Relaxed structures: Pm-3m LaCd(110) on Fm-3m Cu(111)

4 cells of LaCd(110) on 15 of Cu(111), with [001] along [10-1]; the film is strained by −1.1% and −3.1% in the plane and +2.5% along its normal. The learned potential PET-MAD placed the film on the substrate, for up to three pairs of terminations. DFT then relaxed up to 6 Å on each side of the interface, with the rest of the substrate held and the rest of the film rigid, and the same atoms of each slab alone.

The interface (20 Cd, 90 Cu and 20 La atoms), relaxed in r2SCAN+rVV10:
130
Lattice="-7.5718 0 0 3.7859 -10.929 0 0 0 38.4" pbc="T T F"
Cu -2.523 -10.205 7.232
Cu 0.001 -10.205 7.232
Cu 2.524 -10.205 7.232
Cu -3.785 -8.019 7.232
Cu -1.261 -8.019 7.232
Cu 1.262 -8.019 7.232
Cu -5.047 -5.834 7.232
Cu -2.523 -5.834 7.232
Cu 0.001 -5.834 7.232
Cu -3.785 -3.648 7.232
Cu -1.261 -3.648 7.232
Cu 1.262 -3.648 7.232
Cu -5.047 -1.462 7.232
Cu -2.523 -1.462 7.232
Cu 0.001 -1.462 7.232
Cu -3.786 -9.477 9.259
Cu -1.262 -9.477 9.259
Cu 1.262 -9.477 9.259
Cu -2.524 -7.291 9.259
Cu 0 -7.291 9.259
Cu 2.524 -7.291 9.259
Cu -3.786 -5.106 9.259
Cu -1.262 -5.106 9.259
Cu 1.262 -5.106 9.259
Cu -5.048 -2.92 9.259
Cu -2.524 -2.92 9.259
Cu 0 -2.92 9.259
Cu -6.31 -0.734 9.259
Cu -3.786 -0.734 9.259
Cu -1.262 -0.734 9.259
Cu -3.781 -10.927 11.292
Cu -1.257 -10.927 11.292
Cu 1.267 -10.927 11.292
Cu -2.519 -8.741 11.292
Cu 0.005 -8.741 11.292
Cu 2.529 -8.741 11.292
Cu -3.781 -6.555 11.292
Cu -1.257 -6.555 11.292
Cu 1.267 -6.555 11.292
Cu -5.043 -4.369 11.292
Cu -2.519 -4.369 11.292
Cu 0.005 -4.369 11.292
Cu -6.305 -2.184 11.292
Cu -3.781 -2.184 11.292
Cu -1.257 -2.184 11.292
Cu -2.509 -10.207 13.347
Cu -0.012 -10.204 13.35
Cu 2.526 -10.188 13.309
Cu -5.047 -5.835 13.345
Cu -6.298 -3.656 13.338
Cu -3.797 -3.655 13.34
Cu -1.26 -3.651 13.315
Cu -2.531 -1.457 13.333
Cu 0.009 -1.459 13.331
Cu -3.781 -8.01 13.352
Cu -1.263 -8.023 13.368
Cu 1.256 -8.008 13.353
Cu -2.521 -5.838 13.358
Cu 0 -5.838 13.359
Cu -5.047 -1.473 13.358
Cu -2.536 -2.945 15.328
Cu 0.031 -2.948 15.33
Cu -1.255 -0.703 15.319
Cu -3.756 -9.492 15.355
Cu 1.252 -9.493 15.358
Cu -5.043 -7.285 15.409
Cu -2.512 -7.305 15.434
Cu 0.001 -7.307 15.439
Cu -3.788 -5.125 15.416
Cu -1.255 -5.104 15.391
Cu 1.279 -5.128 15.416
Cu -5.041 -2.954 15.445
Cu -6.286 -0.75 15.416
Cu -3.794 -0.749 15.418
Cu -1.252 -9.499 15.462
Cu -1.25 -2.185 17.213
Cu 2.541 -8.814 17.323
Cu -2.485 -0.043 17.43
Cu -0.014 -0.039 17.431
Cu -2.54 -8.781 17.525
Cu 0.043 -8.785 17.533
Cu -3.764 -6.598 17.513
Cu 1.26 -6.604 17.518
Cu -1.255 -6.522 17.469
Cu -2.506 -4.346 17.451
Cu 0.003 -4.344 17.45
Cu -6.338 -2.201 17.484
Cu -3.734 -2.207 17.479
Cu -5.038 -4.413 17.579
Cu -5.035 -0.043 17.592
Cd -2.923 -10.624 19.838
Cd 0.42 -10.622 19.832
Cd -3.25 -5.217 19.807
Cd 0.758 -5.213 19.801
La -1.248 -2.418 19.906
La 2.53 -8.044 19.995
La -1.244 -7.812 20.082
La -5.032 -2.489 20.103
La 2.537 -10.671 22.665
La -5.032 -5.207 22.73
La -1.253 -5.208 22.678
La -1.248 -10.676 22.771
Cd -3.167 -7.944 22.924
Cd 0.669 -7.942 22.924
Cd -3.083 -2.478 22.915
Cd 0.588 -2.476 22.911
Cd -3.141 -10.664 25.629
Cd 0.645 -10.664 25.629
La -1.248 -7.931 25.629
La 2.538 -7.931 25.629
Cd -3.141 -5.199 25.629
Cd 0.645 -5.199 25.629
La -5.034 -2.467 25.629
La -1.248 -2.467 25.629
La -1.254 -10.665 28.348
La 2.532 -10.665 28.348
La -5.04 -5.2 28.348
La -1.254 -5.2 28.348
Cd -3.138 -7.928 28.604
Cd 0.648 -7.928 28.604
Cd -3.138 -2.463 28.604
Cd 0.648 -2.463 28.604
Cd -3.139 -10.659 31.072
Cd 0.647 -10.659 31.072
Cd -3.139 -5.195 31.072
Cd 0.647 -5.195 31.072
La -1.249 -7.93 31.314
La 2.537 -7.93 31.314
La -5.034 -2.466 31.314
La -1.249 -2.466 31.314

The strained slab of Pm-3m LaCd(110) alone (20 Cd and 20 La atoms), relaxed in r2SCAN+rVV10:
40
Lattice="-7.5718 0 0 3.7859 -10.929 0 0 0 25.6" pbc="T T F"
La -1.252 -7.919 7.114
La 2.534 -7.932 7.127
La -5.038 -2.472 7.108
La -1.252 -2.462 7.125
Cd -3.128 -10.658 7.381
Cd 0.631 -10.658 7.383
Cd -3.142 -5.192 7.388
Cd 0.644 -5.192 7.389
Cd -3.131 -7.942 9.82
Cd 0.637 -7.943 9.824
Cd -3.151 -2.476 9.82
Cd 0.653 -2.477 9.82
La -1.254 -10.679 10.105
La 2.533 -10.673 10.097
La -5.04 -5.213 10.106
La -1.255 -5.211 10.106
Cd -3.141 -10.67 12.807
Cd 0.645 -10.67 12.807
La -1.248 -7.938 12.807
La 2.538 -7.938 12.807
Cd -3.141 -5.206 12.807
Cd 0.645 -5.206 12.807
La -5.034 -2.473 12.807
La -1.248 -2.473 12.807
La -1.253 -10.671 15.526
La 2.533 -10.671 15.526
La -5.039 -5.207 15.526
La -1.253 -5.207 15.526
Cd -3.138 -7.934 15.782
Cd 0.648 -7.934 15.782
Cd -3.138 -2.47 15.782
Cd 0.648 -2.47 15.782
Cd -3.138 -10.666 18.25
Cd 0.647 -10.666 18.25
Cd -3.139 -5.201 18.25
Cd 0.647 -5.201 18.25
La -1.248 -7.937 18.492
La 2.537 -7.937 18.492
La -5.034 -2.472 18.492
La -1.248 -2.472 18.492
